Relaxed surfaces of Y3AlO6 (Cmc21)

Miller indices refer to the conventional cell with roughly a = 8.8 Å, b = 11.1 Å, c = 5.4 Å. A slab's termination, or an adsorbate's site, needn't be the most stable one. Unless it was free, the lattice is the bulk crystal's, which may come from another functional.

A (110) slab (4 Al, 24 O and 12 Y atoms), relaxed in r2SCAN+rVV10 with the first 16 atoms held:
40
Lattice="5.3442 0 0 0 7.0468 0 0 0 28.4302" pbc="T T F"
O 4.558 1.726 11.773
O 1.886 1.998 11.99
Y 3.11 0.144 12.165
O 1.994 5.204 12.744
Al 0.244 5.374 12.88
O 4.708 3.952 13.47
Y 0.438 1.967 13.62
O 4.918 6.663 13.909
O 2.246 0.384 14.521
Y 3.11 5.08 14.81
O 2.036 3.095 14.96
Al 2.916 1.672 15.55
O 4.666 1.843 15.686
Y 0.438 6.903 16.265
O 4.558 5.048 16.44
O 1.886 5.32 16.657
O 2.25 5.623 7.87
O 2.11 1.582 8.097
Y 2.919 3.553 8.085
Al 2.871 0.076 8.614
O 4.597 0.199 8.906
O 4.576 3.543 9.358
Y 0.467 5.471 9.464
O 1.843 3.734 9.894
Y 0.643 1.799 10.001
O 1.99 6.949 10.208
O 4.686 5.599 11.386
Y 3.344 3.614 11.517
Y 0.672 3.433 16.913
O 2.014 1.448 17.044
O 4.662 0.097 18.222
Y 3.316 5.248 18.43
O 4.515 3.313 18.537
Y 3.139 1.576 18.966
O 1.904 3.504 19.072
O 1.925 6.847 19.524
Al 0.199 6.971 19.816
Y 0.247 3.494 20.346
O 4.782 5.464 20.333
O 4.922 1.424 20.56

A (110) slab (6 Al, 36 O and 18 Y atoms), relaxed in r2SCAN+rVV10 with the first 26 atoms held:
60
Lattice="5.3442 0 0 0 7.0468 0 0 0 35.3017" pbc="T T F"
O 4.708 3.952 13.47
Y 0.438 1.967 13.62
O 4.918 6.663 13.909
O 2.246 0.384 14.521
Y 3.11 5.08 14.81
O 2.036 3.095 14.96
Al 2.916 1.672 15.55
O 4.666 1.843 15.686
Y 0.438 6.903 16.265
O 4.558 5.048 16.44
O 1.886 5.32 16.657
Y 0.677 3.414 16.94
O 2.036 1.412 17.068
O 4.708 0.15 18.234
Y 3.349 5.194 18.361
O 4.558 3.288 18.645
O 1.886 3.56 18.862
Y 3.11 1.706 19.036
O 1.994 6.766 19.616
Al 0.244 6.936 19.752
O 4.708 5.514 20.342
Y 0.438 3.529 20.492
O 4.918 1.178 20.78
O 2.246 1.946 21.393
Y 3.11 6.642 21.682
O 2.036 4.657 21.831
O 2.247 5.635 7.856
O 2.115 1.596 8.074
Y 2.92 3.568 8.068
Al 2.871 0.088 8.592
O 4.595 0.205 8.896
O 4.582 3.561 9.331
Y 0.467 5.48 9.462
O 1.849 3.742 9.885
Y 0.643 1.814 9.982
O 1.991 6.968 10.188
O 4.697 5.6 11.389
Y 3.342 3.628 11.512
O 4.56 1.758 11.728
O 1.883 1.997 12.003
Y 3.108 0.162 12.127
O 1.998 5.209 12.737
Al 0.248 5.37 12.896
Al 2.92 3.238 22.406
O 4.67 3.4 22.564
Y 0.436 1.4 23.175
O 4.555 6.612 23.299
O 1.888 6.85 23.574
Y 0.67 4.981 23.79
O 2.025 3.009 23.913
O 4.664 1.641 25.114
Y 3.315 6.795 25.32
O 4.521 4.867 25.417
Y 3.139 3.129 25.84
O 1.91 5.047 25.97
O 1.923 1.357 26.405
Al 0.199 1.474 26.71
Y 0.248 5.04 27.234
O 4.787 7.013 27.228
O 4.919 2.974 27.446
